Relaxed structures: R-3m PtCoO2(01-12) on P63mc GaN(0001)B

4 cells of PtCoO2(01-12) on 8 of GaN(0001)B, with [01-1-1] along [11-20]; the film is strained by +3.4% and −2.1% in the plane and −0.4% along its normal. The learned potential PET-MAD placed the film on the substrate, for up to three pairs of terminations. DFT then relaxed up to 6 Å on each side of the interface, with the rest of the substrate held and the rest of the film rigid, and the same atoms of each slab alone.

The interface (20 Co, 72 Ga, 72 N, 40 O and 20 Pt atoms), relaxed in r2SCAN+rVV10:
224
Lattice="6.3647 0 0 0 11.0241 0 0 0 48" pbc="T T F"
N 3.184 5.51 6.876
N 0.001 11.022 6.876
Ga 1.424 0.818 7.977
Ga 4.944 0.817 7.977
Ga 3.183 3.868 7.974
Ga 1.762 6.329 7.977
Ga 4.607 6.33 7.977
Ga 0 9.38 7.974
N 3.182 1.832 8.403
N -0.001 7.344 8.403
Ga 6.364 3.672 8.575
Ga 3.182 9.184 8.575
N 0 1.86 8.856
N 1.569 4.577 8.854
N 4.795 4.577 8.855
N 3.183 7.372 8.856
N 1.612 10.089 8.855
N 4.751 10.089 8.854
Ga 3.182 1.835 10.548
Ga 0 7.347 10.548
Ga 0 1.818 10.782
Ga 1.606 4.6 10.781
Ga 4.758 4.6 10.782
Ga 3.183 7.33 10.782
Ga 1.576 10.112 10.782
Ga 4.789 10.112 10.781
N 1.62 0.933 11.344
N 4.744 0.933 11.343
N 3.182 3.638 11.343
N 1.561 6.446 11.343
N 4.802 6.445 11.344
N 6.364 9.15 11.343
N 0 3.672 11.384
N 3.182 9.184 11.384
Ga 1.591 0.919 13.307
Ga 4.774 0.919 13.307
Ga 0 3.675 13.307
Ga 3.182 3.675 13.307
Ga 1.591 6.431 13.307
Ga 4.774 6.431 13.307
Ga 0 9.187 13.307
Ga 3.182 9.187 13.307
N 0 1.837 13.946
N 3.182 1.837 13.946
N 1.591 4.593 13.946
N 4.774 4.593 13.946
N 0 7.349 13.946
N 3.182 7.349 13.946
N 1.591 10.105 13.946
N 4.774 10.105 13.946
Ga 0 1.837 15.898
Ga 3.182 1.837 15.898
Ga 1.591 4.593 15.898
Ga 4.774 4.593 15.898
Ga 0 7.349 15.898
Ga 3.182 7.349 15.898
Ga 1.591 10.105 15.898
Ga 4.774 10.105 15.898
N 1.591 0.919 16.537
N 4.774 0.919 16.537
N 0 3.675 16.537
N 3.182 3.675 16.537
N 1.591 6.431 16.537
N 4.774 6.431 16.537
N 0 9.187 16.537
N 3.182 9.187 16.537
Ga 1.591 0.919 18.49
Ga 4.774 0.919 18.49
Ga 0 3.675 18.49
Ga 3.182 3.675 18.49
Ga 1.591 6.431 18.49
Ga 4.774 6.431 18.49
Ga 0 9.187 18.49
Ga 3.182 9.187 18.49
N 0 1.837 19.129
N 3.182 1.837 19.129
N 1.591 4.593 19.129
N 4.774 4.593 19.129
N 0 7.349 19.129
N 3.182 7.349 19.129
N 1.591 10.105 19.129
N 4.774 10.105 19.129
Ga 0 1.837 21.081
Ga 3.182 1.837 21.081
Ga 1.591 4.593 21.081
Ga 4.774 4.593 21.081
Ga 0 7.349 21.081
Ga 3.182 7.349 21.081
Ga 1.591 10.105 21.081
Ga 4.774 10.105 21.081
N 1.591 0.919 21.72
N 4.774 0.919 21.72
N 0 3.675 21.72
N 3.182 3.675 21.72
N 1.591 6.431 21.72
N 4.774 6.431 21.72
N 0 9.187 21.72
N 3.182 9.187 21.72
Ga 1.591 0.919 23.672
Ga 4.774 0.919 23.672
Ga 0 3.675 23.672
Ga 3.182 3.675 23.672
Ga 1.591 6.431 23.672
Ga 4.774 6.431 23.672
Ga 0 9.187 23.672
Ga 3.182 9.187 23.672
N 0 1.837 24.311
N 3.182 1.837 24.311
N 1.591 4.593 24.311
N 4.774 4.593 24.311
N 0 7.349 24.311
N 3.182 7.349 24.311
N 1.591 10.105 24.311
N 4.774 10.105 24.311
Ga 3.134 1.843 26.24
Ga 1.56 4.584 26.195
Ga 3.184 7.333 26.228
Ga 6.339 1.824 26.261
Ga 0.004 7.369 26.275
Ga 1.617 10.108 26.272
Ga 4.832 10.12 26.304
Ga 4.77 4.61 26.405
N 3.107 3.665 26.783
N 1.587 6.413 26.84
N 4.775 6.521 26.841
N 1.559 0.901 26.863
N 0.05 3.629 26.876
N 3.242 9.187 26.851
N 4.714 0.925 26.979
N 0.062 9.2 27.082
Ga 2.983 3.888 28.73
Ga 1.531 0.947 28.799
N 4.717 4.595 28.775
Ga 1.61 6.153 28.784
Ga 4.715 6.447 28.843
Ga 3.239 9.061 28.753
Ga 4.524 1.299 28.91
Ga 6.305 3.656 28.863
Ga 0.445 9.001 29.052
N 2.871 2.133 29.411
N 3.014 7.319 29.355
N 6.287 1.752 29.456
N 0.076 7.097 29.456
N 2.004 10.245 29.495
O 4.177 9.076 30.747
O 4.215 0.669 30.845
O 4.296 3.484 31.119
O 4.337 6.229 31.053
Co 3.095 2.109 31.331
Co 3.127 7.602 31.271
Co 2.893 10.367 31.282
Pt 6.135 0.751 31.442
Pt 6.109 9.103 31.408
Pt 6.223 3.536 31.547
Co 3.152 4.863 31.457
Pt 6.249 6.304 31.488
O 1.774 0.764 31.853
O 1.879 3.509 31.877
O 1.898 6.269 31.855
O 1.762 8.993 31.853
O 3.49 2.118 33.243
O 3.499 7.688 33.206
O 3.478 10.413 33.153
O 3.526 4.908 33.264
Co 2.278 0.758 33.689
Co 2.312 3.511 33.712
Pt 5.514 4.932 33.732
Co 2.316 6.298 33.699
Co 2.28 9.037 33.679
Pt 5.45 10.43 33.709
Pt 5.449 2.138 33.788
Pt 5.454 7.686 33.766
O 1.078 2.146 34.227
O 1.11 4.913 34.215
O 1.081 7.664 34.22
O 1.063 10.413 34.211
O 2.765 0.766 35.538
O 2.767 6.286 35.55
O 2.765 9.043 35.534
O 2.767 3.526 35.556
Pt 4.737 0.771 36.048
Co 1.556 2.149 36.049
Pt 4.737 3.527 36.048
Co 1.556 4.905 36.049
Pt 4.737 6.283 36.048
Co 1.556 7.661 36.049
Pt 4.737 9.039 36.048
Co 1.556 10.417 36.049
O 0.357 0.77 36.555
O 0.357 3.526 36.555
O 0.357 6.282 36.555
O 0.357 9.038 36.555
O 2.035 2.147 37.871
O 2.035 4.903 37.871
O 2.035 7.659 37.871
O 2.035 10.415 37.871
Pt 4.014 2.147 38.336
Pt 4.014 4.903 38.336
Pt 4.014 7.659 38.336
Pt 4.014 10.415 38.336
Co 0.839 0.768 38.392
Co 0.839 3.524 38.392
Co 0.839 6.28 38.392
Co 0.839 9.036 38.392
O 6.001 2.146 38.864
O 6.001 4.902 38.864
O 6.001 7.658 38.864
O 6.001 10.414 38.864
O 1.286 0.768 40.262
O 1.286 3.524 40.262
O 1.286 6.28 40.262
O 1.286 9.036 40.262
Pt 3.303 0.771 40.634
Pt 3.303 3.527 40.634
Pt 3.303 6.283 40.634
Pt 3.303 9.039 40.634
Co 6.346 2.145 40.672
Co 6.346 4.901 40.672
Co 6.346 7.657 40.672
Co 6.346 10.413 40.672
O 5.217 0.767 41.146
O 5.217 3.523 41.146
O 5.217 6.279 41.146
O 5.217 9.035 41.146

The strained slab of R-3m PtCoO2(01-12) alone (20 Co, 40 O and 20 Pt atoms), relaxed in r2SCAN+rVV10:
80
Lattice="6.3647 0 0 0 11.0241 0 0 0 24" pbc="T T F"
O 4.281 0.777 6.88
O 4.281 3.533 6.88
O 4.281 6.289 6.88
O 4.281 9.045 6.88
Pt 6.2 0.778 7.39
Co 3.163 2.155 7.366
Pt 6.2 3.534 7.39
Co 3.163 4.911 7.366
Pt 6.2 6.29 7.39
Co 3.163 7.667 7.366
Pt 6.2 9.046 7.39
Co 3.163 10.423 7.366
O 1.863 0.777 7.792
O 1.863 3.533 7.792
O 1.863 6.289 7.792
O 1.863 9.045 7.792
O 3.513 2.155 9.183
O 3.513 4.911 9.183
O 3.513 7.667 9.183
O 3.513 10.423 9.183
Co 2.295 0.777 9.644
Co 2.295 3.533 9.644
Co 2.295 6.289 9.644
Co 2.295 9.045 9.644
Pt 5.479 2.156 9.688
Pt 5.479 4.912 9.688
Pt 5.479 7.668 9.688
Pt 5.479 10.424 9.688
O 1.084 2.155 10.164
O 1.084 4.911 10.164
O 1.084 7.667 10.164
O 1.084 10.423 10.164
O 2.764 0.777 11.497
O 2.764 3.533 11.497
O 2.764 6.289 11.497
O 2.764 9.045 11.497
Pt 4.736 0.777 11.998
Co 1.554 2.155 12
Pt 4.736 3.533 11.998
Co 1.554 4.911 12
Pt 4.736 6.289 11.998
Co 1.554 7.667 12
Pt 4.736 9.045 11.998
Co 1.554 10.423 12
O 0.355 0.776 12.505
O 0.355 3.532 12.505
O 0.355 6.288 12.505
O 0.355 9.044 12.505
O 2.033 2.154 13.822
O 2.033 4.91 13.822
O 2.033 7.666 13.822
O 2.033 10.422 13.822
Co 0.837 0.775 14.342
Pt 4.012 2.153 14.287
Co 0.837 3.531 14.342
Pt 4.012 4.91 14.287
Co 0.837 6.287 14.342
Pt 4.012 7.665 14.287
Co 0.837 9.043 14.342
Pt 4.012 10.421 14.287
O 5.999 2.153 14.814
O 5.999 4.909 14.814
O 5.999 7.665 14.814
O 5.999 10.421 14.814
O 1.284 0.775 16.213
O 1.284 3.531 16.213
O 1.284 6.287 16.213
O 1.284 9.043 16.213
Pt 3.301 0.777 16.584
Co 6.344 2.152 16.622
Pt 3.301 3.533 16.584
Co 6.344 4.908 16.622
Pt 3.301 6.289 16.584
Co 6.344 7.664 16.622
Pt 3.301 9.045 16.584
Co 6.344 10.42 16.622
O 5.215 0.773 17.097
O 5.215 3.529 17.097
O 5.215 6.285 17.097
O 5.215 9.042 17.097

The interface (20 Co, 72 Ga, 72 N, 40 O and 20 Pt atoms), relaxed in r2SCAN+rVV10:
224
Lattice="6.3647 0 0 0 11.0241 0 0 0 48" pbc="T T F"
Ga 3.228 1.865 7.13
Ga 6.317 1.863 7.132
Ga 4.772 4.534 7.132
Ga 0.046 7.377 7.13
Ga 3.134 7.375 7.132
Ga 1.59 10.046 7.132
N 1.591 0.916 7.407
N 4.772 0.914 7.427
N 0.006 3.676 7.425
N 3.172 3.68 7.425
N 1.59 6.426 7.427
N 4.773 6.428 7.407
N 3.188 9.188 7.425
N 6.354 9.192 7.425
Ga 4.773 0.88 9.358
Ga 0.033 3.692 9.358
Ga 3.151 3.691 9.358
Ga 1.591 6.392 9.358
Ga 3.215 9.204 9.358
Ga 6.333 9.203 9.358
Ga 1.591 0.917 9.481
Ga 4.773 6.429 9.481
N 3.186 1.838 10.027
N 6.36 1.838 10.027
N 4.773 4.587 10.027
N 0.004 7.35 10.027
N 3.178 7.35 10.027
N 1.591 10.099 10.027
N 1.591 4.591 10.051
N 4.773 10.103 10.051
Ga 0 1.837 11.981
Ga 3.182 1.837 11.981
Ga 1.591 4.593 11.981
Ga 4.774 4.593 11.981
Ga 0 7.349 11.981
Ga 3.182 7.349 11.981
Ga 1.591 10.105 11.981
Ga 4.774 10.105 11.981
N 1.591 0.919 12.62
N 4.774 0.919 12.62
N 0 3.675 12.62
N 3.182 3.675 12.62
N 1.591 6.431 12.62
N 4.774 6.431 12.62
N 0 9.187 12.62
N 3.182 9.187 12.62
Ga 1.591 0.919 14.572
Ga 4.774 0.919 14.572
Ga 0 3.675 14.572
Ga 3.182 3.675 14.572
Ga 1.591 6.431 14.572
Ga 4.774 6.431 14.572
Ga 0 9.187 14.572
Ga 3.182 9.187 14.572
N 0 1.837 15.211
N 3.182 1.837 15.211
N 1.591 4.593 15.211
N 4.774 4.593 15.211
N 0 7.349 15.211
N 3.182 7.349 15.211
N 1.591 10.105 15.211
N 4.774 10.105 15.211
Ga 0 1.837 17.163
Ga 3.182 1.837 17.163
Ga 1.591 4.593 17.163
Ga 4.774 4.593 17.163
Ga 0 7.349 17.163
Ga 3.182 7.349 17.163
Ga 1.591 10.105 17.163
Ga 4.774 10.105 17.163
N 1.591 0.919 17.802
N 4.774 0.919 17.802
N 0 3.675 17.802
N 3.182 3.675 17.802
N 1.591 6.431 17.802
N 4.774 6.431 17.802
N 0 9.187 17.802
N 3.182 9.187 17.802
Ga 1.591 0.919 19.755
Ga 4.774 0.919 19.755
Ga 0 3.675 19.755
Ga 3.182 3.675 19.755
Ga 1.591 6.431 19.755
Ga 4.774 6.431 19.755
Ga 0 9.187 19.755
Ga 3.182 9.187 19.755
N 0 1.837 20.394
N 3.182 1.837 20.394
N 1.591 4.593 20.394
N 4.774 4.593 20.394
N 0 7.349 20.394
N 3.182 7.349 20.394
N 1.591 10.105 20.394
N 4.774 10.105 20.394
Ga 0 1.837 22.346
Ga 3.182 1.837 22.346
Ga 1.591 4.593 22.346
Ga 4.774 4.593 22.346
Ga 0 7.349 22.346
Ga 3.182 7.349 22.346
Ga 1.591 10.105 22.346
Ga 4.774 10.105 22.346
N 1.591 0.919 22.985
N 4.774 0.919 22.985
N 0 3.675 22.985
N 3.182 3.675 22.985
N 1.591 6.431 22.985
N 4.774 6.431 22.985
N 0 9.187 22.985
N 3.182 9.187 22.985
Ga 1.588 0.874 24.93
Ga 4.772 0.946 24.915
Ga 1.588 6.386 24.93
Ga 4.772 6.458 24.915
Ga 0.028 3.685 24.952
Ga 3.172 3.679 24.968
Ga 0.028 9.197 24.952
Ga 3.172 9.191 24.968
N 0.016 1.834 25.529
N 3.159 1.819 25.53
N 4.79 4.626 25.524
N 0.017 7.346 25.529
N 3.159 7.331 25.53
N 4.79 10.139 25.524
N 1.596 4.577 25.667
N 1.596 10.089 25.667
Ga 4.799 4.769 27.445
Ga 4.799 10.281 27.444
Ga 0.087 1.784 27.468
Ga 3.064 1.769 27.478
Ga 0.087 7.296 27.468
Ga 3.064 7.281 27.478
Ga 1.619 4.557 27.746
Ga 1.619 10.069 27.746
N 4.764 1.072 28.112
N 3.312 3.628 28.055
N 4.764 6.584 28.112
N 3.312 9.14 28.055
N 6.289 3.632 28.179
N 6.289 9.144 28.179
N 1.553 0.875 28.26
N 1.553 6.387 28.259
Ga 4.75 2.893 29.163
Ga 4.75 8.405 29.163
O 2.647 1.947 30.726
O 2.622 4.673 30.665
O 2.647 7.46 30.726
O 2.622 10.185 30.665
Co 1.495 0.561 31.036
Co 1.495 6.073 31.036
Co 1.498 3.313 31.148
Co 1.498 8.825 31.148
Pt 4.546 4.676 31.171
Pt 4.546 10.188 31.171
Pt 4.552 1.881 31.287
Pt 4.552 7.393 31.287
O 0.218 1.913 31.586
O 0.205 4.687 31.553
O 0.218 7.425 31.586
O 0.205 10.199 31.553
O 1.848 0.527 32.922
O 1.848 6.039 32.922
O 1.849 3.294 32.964
O 1.849 8.806 32.964
Co 0.647 1.904 33.421
Co 0.637 4.674 33.411
Co 0.647 7.416 33.422
Co 0.637 10.186 33.411
Pt 3.807 0.515 33.486
Pt 3.814 3.293 33.496
Pt 3.807 6.027 33.486
Pt 3.814 8.805 33.496
O 5.79 0.528 33.951
O 5.793 3.288 33.954
O 5.79 6.04 33.951
O 5.793 8.8 33.954
O 1.107 1.903 35.281
O 1.106 4.661 35.275
O 1.107 7.415 35.281
O 1.106 10.173 35.275
Co 6.261 0.525 35.786
Pt 3.078 1.904 35.784
Co 6.261 3.281 35.786
Pt 3.078 4.66 35.784
Co 6.261 6.037 35.786
Pt 3.078 7.416 35.784
Co 6.261 8.793 35.786
Pt 3.078 10.172 35.784
O 5.062 1.903 36.291
O 5.062 4.659 36.291
O 5.062 7.415 36.291
O 5.062 10.171 36.291
O 0.375 0.524 37.608
O 0.375 3.28 37.608
O 0.375 6.036 37.608
O 0.375 8.792 37.608
Pt 2.354 0.524 38.073
Co 5.544 1.901 38.129
Pt 2.354 3.28 38.073
Co 5.544 4.657 38.129
Pt 2.354 6.036 38.073
Co 5.544 7.413 38.129
Pt 2.354 8.792 38.073
Co 5.544 10.169 38.129
O 4.341 0.523 38.6
O 4.341 3.279 38.6
O 4.341 6.035 38.6
O 4.341 8.791 38.6
O 5.991 1.901 39.999
O 5.991 4.657 39.999
O 5.991 7.413 39.999
O 5.991 10.169 39.999
Co 4.686 0.522 40.408
Pt 1.643 1.903 40.371
Co 4.686 3.278 40.408
Pt 1.643 4.659 40.371
Co 4.686 6.034 40.408
Pt 1.643 7.415 40.371
Co 4.686 8.79 40.408
Pt 1.643 10.171 40.371
O 3.557 1.9 40.883
O 3.557 4.656 40.883
O 3.557 7.412 40.883
O 3.557 10.168 40.883
